Relaxed point defects in Tb2MgB3Zn3Ni9 (R-3m)

Each is one defect in a periodic cell, named by the atoms that it adds and removes. Nearby atoms may have rearranged, and its site needn't be the most stable one. Unless it was free, the lattice is the bulk crystal's, which may come from another functional.

One interstitial C atom (B6CMg2Ni18Tb4Zn6), relaxed in r2SCAN with the lattice free:
37
Lattice="4.2928 2.6204 -13.3326 -4.3813 2.6173 -13.3618 0.0677 0.016 20.0237" pbc="T T T"
Mg 0.004 5.199 -20.061
Ni -2.265 3.776 -18.713
Ni 2.092 3.94 -14.708
B -1.678 2.61 -13.215
Ni -0.036 2.624 -12.067
Ni 2.121 3.918 -12.005
C -2.597 2.605 -11.81
Tb -4.305 2.606 -10.011
Zn -1.394 2.637 -10.037
Zn 1.411 2.632 -10.017
Ni -0.003 2.594 -8.016
Ni 2.215 3.866 -7.977
B 1.47 2.48 -6.72
B -1.488 2.691 -6.719
Ni -2.209 1.444 -5.375
Ni -0.007 2.522 -5.403
Ni 2.358 3.543 -5.344
Tb -4.306 2.622 -3.396
Zn -1.387 2.647 -3.368
Zn 1.434 2.547 -3.325
Ni -2.145 3.886 -1.384
Ni 2.24 1.377 -1.29
Ni 0.021 2.659 -1.336
Mg -4.275 2.664 -0.095
B -1.46 2.559 -0.038
B 1.489 2.765 -0.039
Ni 2.365 1.696 1.341
Ni 0.013 2.726 1.282
Zn -1.382 2.603 3.36
Zn 1.398 2.692 3.36
Ni 2.15 1.32 5.302
Ni -0.029 2.627 5.434
Tb -4.311 2.631 6.615
B 1.51 2.639 6.66
Ni 2.188 1.337 8.004
Ni -2.103 1.375 11.959
Tb 0.073 0.04 16.533
